Relaxed structures from a DFT study of the Σ3 (55-7)/(-1-13)[1-10] asymmetric tilt grain boundary in rock-salt TiN

They can include metastable forms and reference structures, such as a clean host or a free molecule. Learned potentials proposed many of the starting structures, and made any amorphous part.

One form of the boundary (61 N and 61 Ti atoms), relaxed in r2SCAN:
122
Lattice="2.9926 0 0 -1.4963 14.888 0.0027 0 2.4346 26.7693" pbc="T T T"
N 1.496 0 0
Ti 1.496 8.734 0.216
N 0 2.567 0.423
Ti 0 11.278 0.649
N 1.496 5.109 0.833
Ti 1.496 13.832 1.073
N 0 7.676 1.271
Ti 1.496 1.499 1.462
N 1.496 10.226 1.727
Ti 0 4.089 1.917
N 0 12.769 2.127
Ti 1.496 6.61 2.314
N 0 0.464 2.527
Ti 0 9.17 2.81
N 1.496 3.027 2.977
Ti 1.496 11.744 3.224
N 0 5.533 3.397
Ti 0 14.297 3.563
N 1.496 8.128 3.831
Ti 0 1.957 4.057
N 0 10.665 4.302
Ti 1.496 4.51 4.53
Ti 0 7.02 4.739
N 1.496 13.246 4.672
N 1.496 0.962 5.116
N 0 3.429 5.405
Ti 1.496 9.624 5.439
Ti 0 12.201 5.788
Ti 1.496 14.755 5.998
N 1.496 6.321 6.162
N 1.496 11.248 6.679
Ti 1.496 2.689 6.772
Ti 0 7.603 7.177
N 0 14.058 7.426
N 1.496 8.893 7.625
N 0 3.927 7.762
Ti 0 10.42 8.003
Ti 1.496 5.275 8.132
Ti 1.496 15.257 8.458
N 1.496 1.716 8.882
N 0 6.619 8.911
N 1.496 11.615 9.064
Ti 0 12.942 9.446
Ti 0 3.032 9.532
Ti 1.496 8.014 9.595
N 1.496 4.39 10.178
N 0 9.368 10.161
N 1.496 14.287 10.197
Ti 0 5.743 10.778
Ti 1.496 10.685 10.834
Ti 0 15.667 10.873
N 0 2.137 11.488
N 1.496 7.094 11.461
N 0 12.051 11.464
Ti 1.496 3.487 12.128
Ti 0 8.43 12.138
Ti 1.496 13.41 12.057
N 0 4.833 12.744
N 1.496 9.796 12.744
N 0 14.746 12.757
Ti 1.496 6.19 13.344
Ti 0 1.22 13.384
Ti 0 11.138 13.425
N 1.496 2.581 14.012
N 0 7.531 14.025
N 1.496 12.494 14.025
Ti 1.496 8.898 14.63
Ti 0 13.84 14.641
Ti 0 3.918 14.712
N 1.496 5.276 15.305
N 0 10.233 15.307
N 1.496 15.191 15.281
Ti 1.496 1.661 15.895
Ti 0 6.643 15.935
Ti 1.496 11.584 15.991
N 0 3.041 16.572
N 1.496 7.959 16.608
N 0 12.938 16.59
Ti 0 9.313 17.174
Ti 1.496 14.295 17.237
Ti 1.496 4.385 17.323
N 0 5.713 17.705
N 1.496 10.709 17.858
N 0 15.611 17.887
Ti 0 2.07 18.311
Ti 0 12.053 18.637
Ti 1.496 6.907 18.766
N 1.496 13.401 19.007
N 0 8.435 19.143
N 1.496 3.27 19.343
Ti 1.496 9.724 19.592
Ti 0 14.638 19.997
N 0 6.08 20.09
N 0 11.006 20.607
Ti 0 2.573 20.771
Ti 1.496 5.127 20.981
Ti 0 7.703 21.33
N 1.496 13.898 21.364
N 0 16.366 21.653
Ti 1.496 10.307 22.03
N 0 4.082 22.097
Ti 0 12.818 22.239
N 1.496 6.662 22.467
Ti 1.496 15.371 22.712
N 0 9.199 22.938
Ti 1.496 3.03 23.206
N 1.496 11.794 23.372
Ti 0 5.583 23.545
N 0 14.3 23.791
Ti 1.496 8.157 23.959
N 1.496 16.863 24.242
Ti 0 10.718 24.455
N 1.496 4.558 24.642
Ti 1.496 13.238 24.851
N 0 7.102 25.041
Ti 0 15.828 25.307
N 1.496 9.651 25.498
Ti 0 3.495 25.696
N 0 12.219 25.936
Ti 1.496 6.05 26.12
N 1.496 14.76 26.346
Ti 0 8.594 26.553

One form of the boundary (124 N and 124 Ti atoms), relaxed in r2SCAN:
248
Lattice="5.9852 0 -0.0007 -1.4963 14.888 0.0016 -1.4988 -5.0834 27.6194" pbc="T T T"
Ti 4.487 0.015 0.007
N 1.496 8.718 0.204
N 4.492 8.717 0.201
Ti 0.008 2.568 0.407
Ti 2.984 2.564 0.406
N -0.001 11.287 0.638
N 2.997 11.281 0.634
Ti 1.501 5.1 0.847
Ti 4.488 5.105 0.863
N 1.494 13.84 1.071
N 4.491 13.838 1.07
Ti 0.008 7.676 1.278
Ti 2.993 7.67 1.271
N 1.496 1.514 1.495
N 4.488 1.494 1.465
Ti 1.505 10.237 1.656
Ti 4.482 10.219 1.684
N 0.002 4.071 1.922
N 2.987 4.072 1.925
Ti 0 12.786 2.133
Ti 2.993 12.783 2.106
N 1.497 6.612 2.349
N 4.489 6.621 2.341
Ti -0.003 0.455 2.567
Ti 2.993 0.457 2.566
N -0.007 9.166 2.735
N 3.003 9.186 2.766
Ti 4.483 2.969 2.932
Ti 1.494 3.041 3.01
N 1.498 11.736 3.187
N 4.49 11.742 3.19
Ti -0.019 5.613 3.471
Ti 3.003 5.623 3.477
N 1.496 -0.601 3.614
N 4.488 -0.611 3.614
Ti 1.5 8.168 3.8
Ti 4.501 8.065 3.871
N 0.01 1.968 4.029
N 2.978 1.97 4.033
Ti -0.003 10.627 4.234
Ti 2.996 10.709 4.272
N 4.486 4.464 4.393
N 1.492 4.535 4.519
Ti -1.488 13.289 4.744
Ti 1.489 13.29 4.745
N 0.038 7.113 4.881
N 2.957 7.115 4.885
Ti 1.495 0.835 5.055
Ti 4.488 0.946 5.065
N 1.504 9.639 5.291
N 4.488 9.63 5.289
Ti -0.115 3.549 5.502
Ti 3.103 3.563 5.509
N 0.003 12.135 5.672
N 2.996 12.205 5.79
Ti 1.47 5.912 5.991
N -0.03 -0.086 6.154
N 3.018 -0.084 6.155
Ti 2.997 8.577 6.234
Ti 0.003 8.617 6.305
N 4.484 2.421 6.537
Ti -1.379 11.233 6.801
Ti 1.386 11.219 6.797
N -0.021 4.961 6.899
N 2.986 4.992 6.902
Ti 4.484 -1.288 7.251
Ti -0.003 1.396 7.526
Ti 2.992 1.398 7.531
Ti 4.503 6.206 7.456
N 0.01 10.167 7.831
N 1.497 2.697 8.112
N -0.008 7.585 8.071
N 3.035 7.734 8.086
N -1.505 12.659 8.172
N 1.503 12.656 8.17
Ti 1.5 -1.041 8.719
Ti 0.107 4.105 8.703
Ti 2.875 4.126 8.688
Ti 1.497 8.941 8.741
Ti -1.478 9.036 8.781
N 0.029 0.469 9.328
N 2.965 0.465 9.325
N 4.486 5.38 9.293
N 1.495 5.346 9.43
N 2.985 10.348 9.362
Ti 0.018 6.75 9.892
Ti 2.981 6.762 9.913
Ti 4.487 1.705 10.044
Ti 1.492 1.808 10.001
Ti 1.601 11.744 9.959
Ti -1.6 11.76 9.954
N 1.495 -1.855 10.552
N -0.015 3.124 10.617
N 3.004 3.122 10.624
N -1.492 8.087 10.615
N 1.492 8.09 10.616
N 4.482 -1.895 10.689
Ti -0.019 -0.499 11.175
Ti 3.002 -0.489 11.157
Ti 4.488 4.468 11.229
Ti 1.494 4.439 11.303
Ti 2.992 9.438 11.258
Ti -0.003 9.421 11.357
N 1.495 0.835 11.887
N 4.486 0.845 11.887
N -0.007 5.819 11.892
N 2.997 5.821 11.89
N -1.498 10.78 11.918
N 1.489 10.781 11.902
Ti 0.001 2.216 12.51
Ti 2.987 2.203 12.53
Ti -1.499 7.183 12.519
Ti 1.492 7.162 12.521
Ti 0.003 12.153 12.474
Ti 2.983 12.086 12.562
N 0 -1.406 13.134
N 2.986 -1.421 13.17
N 1.493 3.546 13.203
N 4.487 3.558 13.169
N -0.006 8.514 13.189
N 2.993 8.518 13.185
Ti 1.493 -0.061 13.815
Ti 4.484 -0.071 13.789
Ti -0.008 4.904 13.815
Ti 2.995 4.904 13.805
Ti -1.497 9.878 13.831
Ti 1.494 9.868 13.805
N -0.006 1.289 14.435
N 2.993 1.293 14.431
N 1.494 6.261 14.417
N -1.5 6.249 14.451
N 0.001 11.228 14.45
N 2.987 11.213 14.486
Ti 0.005 -2.279 15.057
Ti 2.984 -2.346 15.145
Ti 1.495 2.646 15.099
Ti 4.486 2.624 15.101
Ti 0 7.605 15.089
Ti 2.986 7.592 15.11
N 1.498 -0.974 15.718
N 4.485 -0.973 15.702
N -0.01 3.986 15.73
N 2.994 3.988 15.728
N -1.499 8.962 15.732
N 1.492 8.973 15.732
Ti 2.99 0.386 16.263
Ti 1.493 5.369 16.317
Ti -0.005 0.369 16.361
Ti -1.501 5.339 16.391
Ti 3.006 10.306 16.445
Ti -0.015 10.296 16.462
N -1.494 11.702 16.931
N 1.495 1.717 17.004
N 4.479 1.72 17.005
N -0.017 6.685 16.996
N 3.002 6.683 17.003
N 1.493 11.663 17.068
Ti 1.495 8 17.619
Ti -1.5 8.102 17.575
Ti 4.587 -1.953 17.665
Ti 1.386 -1.937 17.661
Ti 0.006 3.045 17.707
Ti 2.969 3.058 17.728
N 1.492 4.461 18.19
N 0.002 -0.541 18.258
N -1.499 4.427 18.327
N 0.023 9.342 18.294
N 2.958 9.338 18.292
Ti 4.465 0.771 18.839
Ti 1.49 0.866 18.879
Ti 0.112 5.681 18.932
Ti 2.88 5.702 18.917
Ti 1.487 10.848 18.9
N 4.492 -2.852 19.448
N 1.485 -2.849 19.45
N -0.048 2.073 19.534
N 2.995 2.222 19.549
N 1.49 7.11 19.508
N 2.977 -0.359 19.788
Ti -0.005 8.41 20.089
Ti 2.99 8.411 20.093
Ti -1.516 3.601 20.164
Ti -1.497 11.095 20.368
N 0.001 4.815 20.718
N 3.008 4.847 20.721
Ti 1.601 -1.412 20.823
Ti 4.366 -1.426 20.819
N -1.497 7.386 21.083
Ti 2.985 1.191 21.314
Ti -0.01 1.23 21.385
N -0.031 9.892 21.465
N 3.017 9.893 21.466
Ti 1.517 3.896 21.629
N -0.009 -2.397 21.83
N 2.984 -2.328 21.947
Ti -0.116 6.244 22.111
Ti 3.102 6.258 22.118
N -1.501 0.177 22.331
N 1.483 0.168 22.329
Ti -1.501 8.861 22.555
Ti 1.492 8.973 22.565
N 0.03 2.692 22.735
N 2.949 2.695 22.739
Ti 1.498 -3.482 22.875
Ti 4.475 -3.482 22.876
N 1.495 5.272 23.101
N -1.499 5.343 23.227
Ti -0.009 -0.901 23.348
Ti 2.99 -0.82 23.386
N 0.01 7.837 23.587
N 2.977 7.84 23.591
Ti -1.514 1.742 23.748
Ti 1.487 1.639 23.82
N -1.501 10.418 24.006
N 1.491 10.408 24.005
Ti -0.016 4.185 24.143
Ti 3.006 4.194 24.148
N -1.503 -1.935 24.43
N 1.489 -1.929 24.433
Ti 1.493 6.767 24.61
Ti -1.496 6.838 24.688
N -0.016 0.621 24.853
N 2.994 0.641 24.885
Ti -0.006 9.35 25.054
Ti 2.99 9.353 25.053
N -1.502 3.186 25.279
N 1.49 3.196 25.271
Ti -0.006 -2.976 25.514
Ti 2.987 -2.979 25.487
N 0 5.735 25.695
N 2.985 5.736 25.698
Ti -1.495 -0.412 25.936
Ti 1.482 -0.43 25.963
N 1.491 8.293 26.124
N -1.501 8.313 26.155
Ti -0.006 2.138 26.349
Ti 2.979 2.131 26.342
N -1.504 -4.031 26.549
N 1.493 -4.033 26.549
Ti -1.501 4.703 26.757
Ti 1.486 4.707 26.773
N -0.01 -1.474 26.986
N 2.988 -1.48 26.981
Ti 0.003 7.243 27.214
Ti 2.979 7.239 27.212
N -1.505 1.09 27.418
N 1.491 1.09 27.416
Ti -1.5 9.792 27.612

One form of the boundary (59 N and 59 Ti atoms), relaxed in r2SCAN:
118
Lattice="2.9926 0 0 -1.4963 14.888 0.0099 0 3.5814 26.7067" pbc="T T T"
N 1.496 0 0
Ti 1.496 8.724 0.204
N 0 2.567 0.409
Ti 0 11.298 0.673
N 1.496 5.113 0.831
Ti 1.496 13.84 1.072
N 0 7.666 1.262
Ti 1.496 1.534 1.481
N 1.496 10.228 1.717
Ti 0 4.099 1.892
N 0 12.753 2.134
Ti 1.496 6.617 2.347
N 0 0.461 2.528
Ti 0 9.161 2.741
N 1.496 2.994 2.973
Ti 1.496 11.75 3.304
N 0 5.562 3.43
Ti 0 14.242 3.549
N 1.496 8.161 3.838
Ti 0 1.877 4.102
N 0 10.649 4.305
Ti 1.496 4.404 4.358
N 1.496 13.302 4.611
Ti 0 7.063 4.82
N 1.496 0.832 5.048
Ti 1.496 9.663 5.236
N 0 3.488 5.45
Ti 1.496 14.624 5.982
N 1.496 6.873 6.301
Ti 1.496 3.263 6.949
Ti 0 8.123 7.202
N 1.496 9.545 7.456
N 0 14.636 7.521
N 0 4.516 7.754
Ti 1.496 5.839 8.195
Ti 0 10.795 8.339
Ti 1.496 15.795 8.43
N 1.496 12.142 8.818
N 1.496 2.28 8.853
N 0 7.179 8.945
Ti 0 13.436 9.399
Ti 0 3.588 9.552
Ti 1.496 8.551 9.555
N 0 9.934 10.137
N 1.496 14.866 10.137
N 1.496 4.958 10.198
Ti 0 6.327 10.795
Ti 1.496 11.291 10.823
Ti 0 16.271 10.827
N 0 12.638 11.392
N 0 2.713 11.476
N 1.496 7.657 11.469
Ti 1.496 13.983 12.006
Ti 1.496 4.051 12.112
Ti 0 9.019 12.062
N 0 5.408 12.743
N 1.496 10.366 12.724
N 0 15.327 12.702
Ti 0 11.734 13.32
Ti 0 1.8 13.352
Ti 1.496 6.753 13.384
N 1.496 3.16 14.002
N 0 8.121 13.98
N 1.496 13.079 13.961
Ti 1.496 9.468 14.642
Ti 0 14.436 14.592
Ti 0 4.504 14.698
N 0 10.83 15.235
N 1.496 15.774 15.228
N 1.496 5.849 15.312
Ti 1.496 2.216 15.878
Ti 0 7.196 15.881
Ti 1.496 12.16 15.909
N 0 13.529 16.506
N 0 3.621 16.567
N 1.496 8.553 16.568
Ti 0 9.936 17.149
Ti 1.496 14.899 17.152
Ti 1.496 5.051 17.305
N 1.496 11.308 17.76
N 0 6.345 17.886
N 0 16.207 17.851
Ti 0 2.692 18.274
Ti 1.496 7.692 18.365
Ti 0 12.648 18.509
N 1.496 13.971 18.95
N 1.496 3.851 19.184
N 0 8.942 19.248
Ti 1.496 10.364 19.502
Ti 0 15.224 19.755
N 0 11.614 20.403
Ti 0 3.863 20.722
N 1.496 14.999 21.254
Ti 0 8.824 21.469
N 0 17.655 21.656
Ti 1.496 11.424 21.885
N 0 5.185 22.093
Ti 0 14.083 22.346
N 1.496 7.838 22.4
Ti 1.496 16.61 22.602
N 0 10.326 22.866
Ti 1.496 4.245 23.155
N 1.496 12.925 23.275
Ti 0 6.737 23.4
N 0 15.493 23.731
Ti 1.496 9.326 23.964
N 1.496 18.026 24.176
Ti 0 11.87 24.357
N 1.496 5.734 24.571
Ti 1.496 14.388 24.812
N 0 8.26 24.987
Ti 0 16.953 25.224
N 1.496 10.821 25.442
Ti 0 4.647 25.633
N 0 13.374 25.873
Ti 1.496 7.189 26.032
N 1.496 15.92 26.296
Ti 0 9.763 26.501

One form of the boundary (62 N and 62 Ti atoms), relaxed in r2SCAN:
124
Lattice="2.9926 0 0 -1.4963 14.888 0.001 -1.4963 -5.7039 27.8852" pbc="T T T"
N 1.496 0 0
Ti 1.496 8.699 0.224
N 0 2.563 0.434
Ti 0 11.266 0.636
N 1.496 5.111 0.846
Ti 1.496 13.837 1.03
N 0 7.683 1.291
Ti 1.496 1.495 1.486
N 1.496 10.225 1.716
Ti 0 4.056 1.921
N 0 12.774 2.106
Ti 1.496 6.622 2.303
N 0 0.467 2.549
Ti 0 9.193 2.78
N 1.496 3.013 2.981
Ti 1.496 11.751 3.21
N 0 5.575 3.37
Ti 1.496 -0.615 3.592
N 1.496 8.117 3.83
Ti 0 2.039 4.123
N 0 10.682 4.27
Ti 1.496 4.512 4.479
N -1.496 13.276 4.666
Ti 0 7.016 4.904
N 1.496 0.888 5.05
Ti 1.496 9.68 5.423
N 0 3.545 5.46
Ti 0 12.164 5.675
N 1.496 5.981 5.955
Ti 0 0.03 6.079
N 0 8.516 6.354
N -1.496 11.222 6.712
Ti 0 4.888 6.911
Ti 1.496 7.627 7.378
N 0 1.106 7.692
Ti 1.496 2.295 8.26
Ti -1.496 12.412 8.264
N 0 3.783 8.719
N 1.496 -1.261 8.896
N -1.496 8.715 8.979
Ti 0 0.036 9.457
Ti 1.496 5.08 9.551
Ti 0 9.869 9.571
N -1.496 11.359 10.028
N 1.496 1.47 10.083
N 0 6.377 10.164
Ti 0 2.839 10.7
Ti -1.496 7.646 10.741
Ti 1.496 -2.197 10.781
N 0 -0.819 11.398
N 1.496 4.148 11.378
N 0 9.097 11.383
Ti 1.496 0.558 12.001
Ti -1.496 10.484 12.01
Ti 0 5.484 12.068
N 0 1.889 12.653
N -1.496 6.842 12.698
N 0 11.81 12.69
Ti 0 -1.714 13.302
Ti 1.496 3.228 13.282
Ti 0 8.217 13.281
N 1.496 -0.359 13.931
N 0 4.593 13.943
N -1.496 9.545 13.954
Ti 0 0.969 14.604
Ti -1.496 5.958 14.604
Ti 0 10.9 14.584
N 0 -2.624 15.195
N 1.496 2.344 15.188
N 0 7.297 15.233
Ti 0 3.702 15.817
Ti 1.496 -1.298 15.875
Ti -1.496 8.628 15.885
N 0 0.089 16.503
N -1.496 5.038 16.507
N 0 10.005 16.488
Ti 1.496 1.54 17.145
Ti -1.496 11.383 17.105
Ti 0 6.347 17.185
N 0 2.809 17.721
N -1.496 7.716 17.803
N 1.496 -2.173 17.857
Ti 0 -0.683 18.315
Ti -1.496 4.106 18.335
Ti 0 9.15 18.429
N 1.496 0.471 18.907
N -1.496 10.447 18.99
N 0 5.403 19.167
Ti 1.496 -3.226 19.622
Ti -1.496 6.891 19.626
N 0 8.08 20.194
Ti -1.496 1.559 20.507
Ti 0 4.298 20.975
N 1.496 -2.036 21.174
N 0 0.67 21.531
Ti 0 9.155 21.806
N -1.496 3.205 21.931
Ti 0 -2.979 22.211
N 0 5.641 22.425
Ti -1.496 -0.494 22.462
N -1.496 8.298 22.836
Ti 0 2.17 22.982
N 1.496 -4.09 23.219
Ti -1.496 4.674 23.407
N 0 -1.496 23.616
Ti 0 7.147 23.762
N -1.496 1.069 24.055
Ti -1.496 9.801 24.294
N 0 3.611 24.515
Ti -1.496 -2.565 24.675
N -1.496 6.173 24.905
Ti 0 -0.007 25.106
N 0 8.719 25.337
Ti -1.496 2.564 25.582
N 0 -3.588 25.779
Ti 0 5.13 25.964
N -1.496 -1.039 26.169
Ti -1.496 7.691 26.399
N 0 1.503 26.594
Ti -1.496 -4.651 26.856
N -1.496 4.075 27.039
Ti 0 -2.08 27.25
N 0 6.623 27.451
Ti -1.496 0.487 27.662

One form of the boundary (61 N and 61 Ti atoms), relaxed in r2SCAN:
122
Lattice="2.9926 0 0 -1.4963 14.888 0.0007 0 2.0315 27.3393" pbc="T T T"
N 1.496 0 0
Ti 1.496 8.729 0.181
N 0 2.569 0.453
Ti 0 11.293 0.607
N 1.496 5.106 0.879
Ti 1.496 13.833 1.073
N 0 7.674 1.251
Ti 1.496 1.515 1.479
N 1.496 10.234 1.672
Ti 0 4.084 1.98
N 0 12.771 2.096
Ti 1.496 6.637 2.347
N 0 0.47 2.526
Ti 0 9.157 2.736
N 1.496 3.01 3.006
Ti 1.496 11.79 3.224
N 0 5.559 3.452
Ti 0 14.259 3.557
N 1.496 8.174 3.81
Ti 0 1.921 4.094
N 0 10.664 4.178
N 1.496 13.301 4.586
Ti 1.496 4.547 4.673
Ti 0 7.068 4.805
N 1.496 0.843 5.073
Ti 1.496 9.84 5.222
N 0 3.445 5.443
N 1.496 6.146 5.878
Ti 1.496 14.665 5.97
N 1.496 11.002 6.783
Ti 0 2.634 7.226
Ti 0 12.195 7.328
Ti 1.496 7.436 7.362
N 1.496 13.676 7.821
N 1.496 3.733 7.996
N 0 8.668 7.995
Ti 1.496 9.96 8.552
Ti 0 15.014 8.584
Ti 0 4.995 8.671
N 0 1.473 9.169
N 1.496 6.419 9.169
N 0 11.404 9.171
Ti 1.496 2.739 9.841
Ti 1.496 12.786 9.776
Ti 0 7.74 9.867
N 0 14.108 10.448
N 0 4.169 10.481
N 1.496 9.124 10.494
Ti 1.496 5.546 11.145
Ti 0 10.508 11.114
Ti 1.496 15.457 11.103
N 1.496 11.855 11.72
N 1.496 1.913 11.769
N 0 6.873 11.788
Ti 0 3.275 12.409
Ti 1.496 8.223 12.391
Ti 0 13.181 12.377
N 1.496 4.62 13.048
N 0 9.594 13.018
N 1.496 14.553 13.021
Ti 1.496 1.016 13.67
Ti 0 5.968 13.685
Ti 1.496 10.953 13.654
N 0 2.368 14.318
N 1.496 7.327 14.321
N 0 12.301 14.291
Ti 0 8.697 14.948
Ti 1.496 13.646 14.931
Ti 1.496 3.74 14.962
N 0 5.065 15.619
N 1.496 10.048 15.552
N 0 15.008 15.57
Ti 0 1.464 16.236
Ti 1.496 6.413 16.226
Ti 0 11.375 16.195
N 0 7.797 16.845
N 1.496 2.813 16.891
N 1.496 12.752 16.858
Ti 1.496 9.181 17.472
Ti 0 14.182 17.499
Ti 0 4.134 17.563
N 1.496 5.517 18.169
N 0 10.502 18.17
N 1.496 15.448 18.17
Ti 1.496 11.926 18.669
Ti 1.496 1.907 18.755
Ti 0 6.961 18.788
N 1.496 8.252 19.344
N 0 13.188 19.343
N 0 3.245 19.518
Ti 1.496 4.726 20.011
Ti 0 9.485 19.977
Ti 1.496 14.287 20.113
N 0 5.918 20.556
Ti 0 2.256 21.37
N 0 10.775 21.461
N 1.496 13.476 21.896
Ti 0 7.081 22.117
N 0 16.077 22.266
Ti 1.496 9.853 22.534
Ti 0 12.373 22.667
N 0 3.62 22.753
N 1.496 6.256 23.161
Ti 1.496 15 23.245
N 0 8.747 23.529
Ti 1.496 2.662 23.782
N 1.496 11.362 23.887
Ti 0 5.131 24.115
N 0 13.911 24.333
Ti 1.496 7.764 24.604
N 1.496 16.45 24.813
Ti 0 10.284 24.993
N 1.496 4.15 25.243
Ti 1.496 12.837 25.359
N 0 6.687 25.667
Ti 0 15.406 25.86
N 1.496 9.247 26.088
Ti 0 3.088 26.266
N 0 11.814 26.46
Ti 1.496 5.628 26.732
N 1.496 14.352 26.886
Ti 0 8.192 27.159

The cleaved cell (11 N and 11 Ti atoms, net moment 1 μB), relaxed in r2SCAN:
22
Lattice="2.9926 0 0 1.4963 4.9627 0 0 0 27.0366" pbc="T T F"
N 1.493 1.56 7.011
Ti 2.99 2.625 7.551
N 1.493 4.07 8.13
Ti 1.493 0.417 8.558
N 2.99 1.795 9.343
Ti 1.493 3.174 10.078
N 2.99 4.525 10.62
Ti 2.99 0.884 11.257
N 1.493 2.244 11.923
Ti 2.99 3.6 12.552
N 4.486 4.956 13.196
Ti 1.493 1.371 13.795
N 2.99 2.701 14.474
Ti 1.493 4.05 15.118
N 1.493 0.454 15.719
Ti 2.99 1.772 16.402
N 1.493 3.159 17.016
Ti 2.99 4.546 17.631
N 2.99 0.921 18.323
Ti 1.493 2.364 18.875
N 2.99 3.61 19.629
Ti 1.493 4.871 20.025
